Relaxed structures from a DFT study of Mo(C2H5)Br3 adsorbed on Mo(110)

They can include metastable forms and reference structures, such as a clean host or a free molecule. Learned potentials proposed many of the starting structures, and made any amorphous part.

A slab (Br3C2H5Mo65), relaxed in rev-vdW-DF2 with the first 32 atoms held:
75
Lattice="10.9074 0 0 -3.6358 10.2836 0 0 0 25" pbc="T T F"
Mo 0 0 6
Mo 2.727 0 6
Mo 5.454 0 6
Mo 8.181 0 6
Mo -0.909 2.571 6
Mo 1.818 2.571 6
Mo 4.545 2.571 6
Mo 7.272 2.571 6
Mo -1.818 5.142 6
Mo 0.909 5.142 6
Mo 3.636 5.142 6
Mo 6.363 5.142 6
Mo -2.727 7.713 6
Mo 0 7.713 6
Mo 2.727 7.713 6
Mo 5.454 7.713 6
Mo 0.909 1.285 8.226
Mo 3.636 1.285 8.226
Mo 6.363 1.285 8.226
Mo 9.089 1.285 8.226
Mo 0 3.856 8.226
Mo 2.727 3.856 8.226
Mo 5.454 3.856 8.226
Mo 8.181 3.856 8.226
Mo -0.909 6.427 8.226
Mo 1.818 6.427 8.226
Mo 4.545 6.427 8.226
Mo 7.272 6.427 8.226
Mo -1.818 8.998 8.226
Mo 0.909 8.998 8.226
Mo 3.636 8.998 8.226
Mo 6.363 8.998 8.226
Mo 5.472 7.727 10.44
Mo 8.175 7.716 10.448
Mo -0.949 10.25 10.409
Mo 7.258 10.274 10.442
Mo 5.436 0.002 10.461
Mo 8.169 0.016 10.466
Mo 1.832 2.547 10.481
Mo -0.898 2.566 10.475
Mo 4.552 2.585 10.451
Mo 7.263 2.585 10.486
Mo -1.811 5.14 10.475
Mo 0.922 5.132 10.484
Mo 3.647 5.151 10.47
Mo 6.38 5.167 10.458
Mo 0.003 7.701 10.45
Mo 2.732 7.712 10.467
Mo 3.611 1.158 12.593
Mo 9.081 1.288 12.596
Mo 8.278 3.811 12.649
Mo -0.023 3.896 12.644
Mo -0.878 6.416 12.603
Mo 4.55 6.443 12.615
Mo 7.207 6.456 12.624
Mo 0.922 8.941 12.619
Mo -1.835 8.996 12.56
Mo 3.624 9.035 12.571
Mo 6.36 8.993 12.597
Mo 0.899 1.249 12.656
Mo 2.862 3.913 12.712
Mo 5.458 3.851 12.691
Mo 1.738 6.521 12.654
Mo 6.368 1.281 12.759
Mo 4.204 2.288 14.504
H 6.906 0.796 14.699
Br 1.341 2.763 14.846
Br 7.104 4.868 14.76
Br 3.11 5.876 14.792
C 6.088 1.445 15.172
H 6.631 2.249 15.692
H 1.63 9.804 15.817
C 5.26 0.58 16.112
H 4.15 0.844 16.112
H 5.555 0.688 17.166

A slab (Br3C2H5Mo65), relaxed in rev-vdW-DF2 with the first 32 atoms held:
75
Lattice="10.9074 0 0 -3.6358 10.2836 0 0 0 25" pbc="T T F"
Mo 0 0 6
Mo 2.727 0 6
Mo 5.454 0 6
Mo 8.181 0 6
Mo -0.909 2.571 6
Mo 1.818 2.571 6
Mo 4.545 2.571 6
Mo 7.272 2.571 6
Mo -1.818 5.142 6
Mo 0.909 5.142 6
Mo 3.636 5.142 6
Mo 6.363 5.142 6
Mo -2.727 7.713 6
Mo 0 7.713 6
Mo 2.727 7.713 6
Mo 5.454 7.713 6
Mo 0.909 1.285 8.226
Mo 3.636 1.285 8.226
Mo 6.363 1.285 8.226
Mo 9.089 1.285 8.226
Mo 0 3.856 8.226
Mo 2.727 3.856 8.226
Mo 5.454 3.856 8.226
Mo 8.181 3.856 8.226
Mo -0.909 6.427 8.226
Mo 1.818 6.427 8.226
Mo 4.545 6.427 8.226
Mo 7.272 6.427 8.226
Mo -1.818 8.998 8.226
Mo 0.909 8.998 8.226
Mo 3.636 8.998 8.226
Mo 6.363 8.998 8.226
Mo 0.009 0.017 10.442
Mo 5.463 0.001 10.472
Mo 8.186 0.021 10.453
Mo 1.806 2.561 10.454
Mo 4.547 2.57 10.485
Mo 7.262 2.585 10.459
Mo 9.992 2.575 10.473
Mo 0.898 5.124 10.454
Mo 3.613 5.134 10.475
Mo 6.369 5.132 10.461
Mo 9.076 5.149 10.465
Mo 0.016 7.703 10.475
Mo 2.738 7.693 10.458
Mo 5.46 7.735 10.457
Mo 8.176 7.717 10.47
Mo -0.906 10.281 10.454
Mo 0.914 1.29 12.6
Mo 3.625 1.255 12.588
Mo 9.108 1.293 12.565
Mo 0.005 3.863 12.59
Mo 2.669 3.876 12.641
Mo 8.155 3.875 12.618
Mo -0.951 6.429 12.594
Mo 4.569 6.413 12.572
Mo -1.8 9.014 12.588
Mo 0.885 9.003 12.583
Mo 3.673 9.017 12.638
Mo 6.376 9.028 12.629
Mo 6.306 1.293 12.688
Mo 5.515 3.787 12.667
Mo 7.317 6.405 12.656
Mo 1.811 6.43 12.757
Mo 3.311 7.385 14.59
Br 4.088 4.626 14.843
H 0.55 6.243 14.809
Br 6.168 7.561 14.893
Br 3.007 10.051 15.071
C 1.218 7.063 15.177
H 0.609 7.98 15.235
C 1.789 6.688 16.546
H 1.833 5.605 16.712
H 2.848 7.068 16.718
H 1.227 7.164 17.363

A slab (Br3C2H5Mo65), relaxed in rev-vdW-DF2 with the first 32 atoms held:
75
Lattice="10.9074 0 0 -3.6358 10.2836 0 0 0 25" pbc="T T F"
Mo 0 0 6
Mo 2.727 0 6
Mo 5.454 0 6
Mo 8.181 0 6
Mo -0.909 2.571 6
Mo 1.818 2.571 6
Mo 4.545 2.571 6
Mo 7.272 2.571 6
Mo -1.818 5.142 6
Mo 0.909 5.142 6
Mo 3.636 5.142 6
Mo 6.363 5.142 6
Mo -2.727 7.713 6
Mo 0 7.713 6
Mo 2.727 7.713 6
Mo 5.454 7.713 6
Mo 0.909 1.285 8.226
Mo 3.636 1.285 8.226
Mo 6.363 1.285 8.226
Mo 9.089 1.285 8.226
Mo 0 3.856 8.226
Mo 2.727 3.856 8.226
Mo 5.454 3.856 8.226
Mo 8.181 3.856 8.226
Mo -0.909 6.427 8.226
Mo 1.818 6.427 8.226
Mo 4.545 6.427 8.226
Mo 7.272 6.427 8.226
Mo -1.818 8.998 8.226
Mo 0.909 8.998 8.226
Mo 3.636 8.998 8.226
Mo 6.363 8.998 8.226
Mo 4.556 2.589 10.443
Mo -3.625 10.257 10.448
Mo 2.733 0.026 10.458
Mo 5.448 0.005 10.468
Mo -0.9 2.573 10.469
Mo 1.824 2.591 10.455
Mo 7.273 2.569 10.453
Mo -1.815 5.139 10.486
Mo 3.631 5.147 10.477
Mo 6.351 5.133 10.456
Mo 0.9 5.152 10.461
Mo 0.006 7.701 10.459
Mo 2.711 7.721 10.466
Mo 5.44 7.695 10.459
Mo 8.157 7.706 10.472
Mo 4.563 10.272 10.474
Mo 0.935 1.296 12.633
Mo 3.66 1.307 12.633
Mo 6.378 1.303 12.584
Mo 9.062 1.298 12.575
Mo 8.181 3.829 12.59
Mo 2.746 3.856 12.567
Mo 5.46 3.863 12.601
Mo 4.553 6.437 12.595
Mo 1.791 6.456 12.615
Mo 7.216 6.452 12.636
Mo -1.801 8.97 12.565
Mo 3.596 9.003 12.586
Mo -0.056 3.865 12.698
Mo -0.839 6.36 12.666
Mo 0.953 8.984 12.665
Mo 6.357 9.012 12.783
H 5.289 8.862 14.5
Mo -2.87 10.017 14.607
Br -2.227 7.234 14.831
Br -0.089 10.206 14.949
Br 0.541 2.47 15.048
H 8.483 1.051 15.158
C 6.015 9.469 15.186
C 8.783 0.248 15.86
H 6.268 8.666 15.913
H 4.214 10.105 16.269
H 9.324 0.736 16.686

A slab (Br3C2H5Mo65), relaxed in rev-vdW-DF2 with the first 32 atoms held:
75
Lattice="10.9074 0 0 -3.6358 10.2836 0 0 0 25" pbc="T T F"
Mo 0 0 6
Mo 2.727 0 6
Mo 5.454 0 6
Mo 8.181 0 6
Mo -0.909 2.571 6
Mo 1.818 2.571 6
Mo 4.545 2.571 6
Mo 7.272 2.571 6
Mo -1.818 5.142 6
Mo 0.909 5.142 6
Mo 3.636 5.142 6
Mo 6.363 5.142 6
Mo -2.727 7.713 6
Mo 0 7.713 6
Mo 2.727 7.713 6
Mo 5.454 7.713 6
Mo 0.909 1.285 8.226
Mo 3.636 1.285 8.226
Mo 6.363 1.285 8.226
Mo 9.089 1.285 8.226
Mo 0 3.856 8.226
Mo 2.727 3.856 8.226
Mo 5.454 3.856 8.226
Mo 8.181 3.856 8.226
Mo -0.909 6.427 8.226
Mo 1.818 6.427 8.226
Mo 4.545 6.427 8.226
Mo 7.272 6.427 8.226
Mo -1.818 8.998 8.226
Mo 0.909 8.998 8.226
Mo 3.636 8.998 8.226
Mo 6.363 8.998 8.226
Mo 4.558 2.579 10.443
Mo 9.092 5.119 10.448
Mo 3.654 5.16 10.448
Mo -0.937 10.242 10.426
Mo 7.261 10.27 10.447
Mo 5.454 0.01 10.459
Mo 8.166 0.013 10.459
Mo 1.825 2.545 10.467
Mo -0.901 2.566 10.48
Mo 7.261 2.58 10.478
Mo 0.906 5.137 10.464
Mo 6.374 5.166 10.465
Mo -2.71 7.705 10.471
Mo 0.001 7.706 10.472
Mo 2.727 7.717 10.456
Mo 5.46 7.716 10.47
Mo 3.639 1.181 12.592
Mo 9.079 1.293 12.592
Mo 8.234 3.82 12.613
Mo -0.023 3.926 12.65
Mo 2.757 3.889 12.636
Mo -0.871 6.391 12.645
Mo 1.886 6.398 12.595
Mo 7.3 6.383 12.59
Mo 4.505 6.495 12.646
Mo 0.942 8.901 12.645
Mo 3.611 9.017 12.598
Mo 6.345 9.027 12.594
Mo -1.917 9.063 12.618
Mo 0.931 1.276 12.669
Mo 5.432 3.847 12.671
Mo 6.37 1.301 12.763
Mo 4.218 2.367 14.492
H 6.929 0.905 14.735
Br -0.63 8.109 14.729
Br 5.889 5.713 14.774
Br 1.448 2.955 14.865
C 6.107 1.559 15.186
H 6.643 2.393 15.665
H 1.677 9.942 15.917
H 4.169 0.971 16.134
C 5.284 0.729 16.16
H 5.566 0.895 17.21

A slab (Br3C2H5Mo65), relaxed in rev-vdW-DF2 with the first 32 atoms held:
75
Lattice="10.9074 0 0 -3.6358 10.2836 0 0 0 25" pbc="T T F"
Mo 0 0 6
Mo 2.727 0 6
Mo 5.454 0 6
Mo 8.181 0 6
Mo -0.909 2.571 6
Mo 1.818 2.571 6
Mo 4.545 2.571 6
Mo 7.272 2.571 6
Mo -1.818 5.142 6
Mo 0.909 5.142 6
Mo 3.636 5.142 6
Mo 6.363 5.142 6
Mo -2.727 7.713 6
Mo 0 7.713 6
Mo 2.727 7.713 6
Mo 5.454 7.713 6
Mo 0.909 1.285 8.226
Mo 3.636 1.285 8.226
Mo 6.363 1.285 8.226
Mo 9.089 1.285 8.226
Mo 0 3.856 8.226
Mo 2.727 3.856 8.226
Mo 5.454 3.856 8.226
Mo 8.181 3.856 8.226
Mo -0.909 6.427 8.226
Mo 1.818 6.427 8.226
Mo 4.545 6.427 8.226
Mo 7.272 6.427 8.226
Mo -1.818 8.998 8.226
Mo 0.909 8.998 8.226
Mo 3.636 8.998 8.226
Mo 6.363 8.998 8.226
Mo 10.897 0.027 10.448
Mo 2.715 7.695 10.443
Mo 2.708 0.012 10.474
Mo -0.885 2.578 10.472
Mo 1.832 2.589 10.459
Mo 4.561 2.563 10.466
Mo 7.266 2.582 10.459
Mo 3.64 5.136 10.477
Mo 6.372 5.132 10.462
Mo 9.087 5.144 10.486
Mo 0.921 5.151 10.456
Mo -0.001 7.715 10.453
Mo 5.448 7.692 10.455
Mo 8.172 7.71 10.469
Mo 1.823 10.279 10.468
Mo 4.538 10.257 10.458
Mo 3.674 1.281 12.586
Mo 9.072 1.315 12.563
Mo 0.055 3.83 12.636
Mo 2.718 3.846 12.596
Mo 5.48 3.827 12.615
Mo 1.811 6.42 12.601
Mo 4.525 6.429 12.567
Mo -0.911 6.454 12.59
Mo -1.79 8.985 12.576
Mo 0.894 8.981 12.583
Mo 3.61 8.978 12.633
Mo 6.338 8.986 12.632
Mo 6.319 1.299 12.666
Mo 8.11 3.923 12.667
Mo 7.328 6.417 12.699
Mo 0.913 1.27 12.782
H 1.978 1.403 14.502
Mo 10.13 0.259 14.605
Br 9.497 3.047 14.83
Br 7.353 0.074 14.953
Br 6.702 7.797 15.043
H -1.239 9.194 15.128
C 1.249 0.79 15.182
C -1.524 9.997 15.839
H 1.004 1.585 15.921
H 3.055 0.124 16.242
H -2.062 9.506 16.666
